Relaxed crystal structures

Ca2Pd2Ge (P4/mbm), relaxed in r2SCAN:
{"group": "P4/mbm", "cell": {"a": 7.086, "c": 4.169}, "sites": [["Ca", "4g", 0.1726, 0.6726, 0], ["Ge", "2b", 0, 0, 0.5], ["Pd", "4h", 0.3601, 0.8601, 0.5]]}

Mg2RhGe2 (P4/mbm), relaxed in r2SCAN:
{"group": "P4/mbm", "cell": {"a": 6.424, "c": 4.124}, "sites": [["Mg", "4g", 0.1754, 0.6754, 0], ["Rh", "2b", 0, 0, 0.5], ["Ge", "4h", 0.3639, 0.8639, 0.5]]}

Y2ZnGe2 (P4/mbm), relaxed in r2SCAN:
{"group": "P4/mbm", "cell": {"a": 7.06, "c": 4.249}, "sites": [["Y", "4g", 0.1781, 0.6781, 0], ["Zn", "2b", 0, 0, 0.5], ["Ge", "4h", 0.3749, 0.8749, 0.5]]}

Tm2AlGe2 (P4/mbm), relaxed in r2SCAN:
{"group": "P4/mbm", "cell": {"a": 6.876, "c": 4.243}, "sites": [["Tm", "4g", 0.1767, 0.6767, 0], ["Al", "2b", 0, 0, 0.5], ["Ge", "4h", 0.3705, 0.8705, 0.5]]}

Tm2GaGe2 (P4/mbm), relaxed in r2SCAN:
{"group": "P4/mbm", "cell": {"a": 7.058, "c": 4.133}, "sites": [["Tm", "4g", 0.1786, 0.6786, 0], ["Ga", "2b", 0, 0, 0.5], ["Ge", "4h", 0.3749, 0.8749, 0.5]]}

Er2AlGe2 (P4/mbm), relaxed in r2SCAN:
{"group": "P4/mbm", "cell": {"a": 6.895, "c": 4.27}, "sites": [["Er", "4g", 0.177, 0.677, 0], ["Al", "2b", 0, 0, 0.5], ["Ge", "4h", 0.3709, 0.8709, 0.5]]}
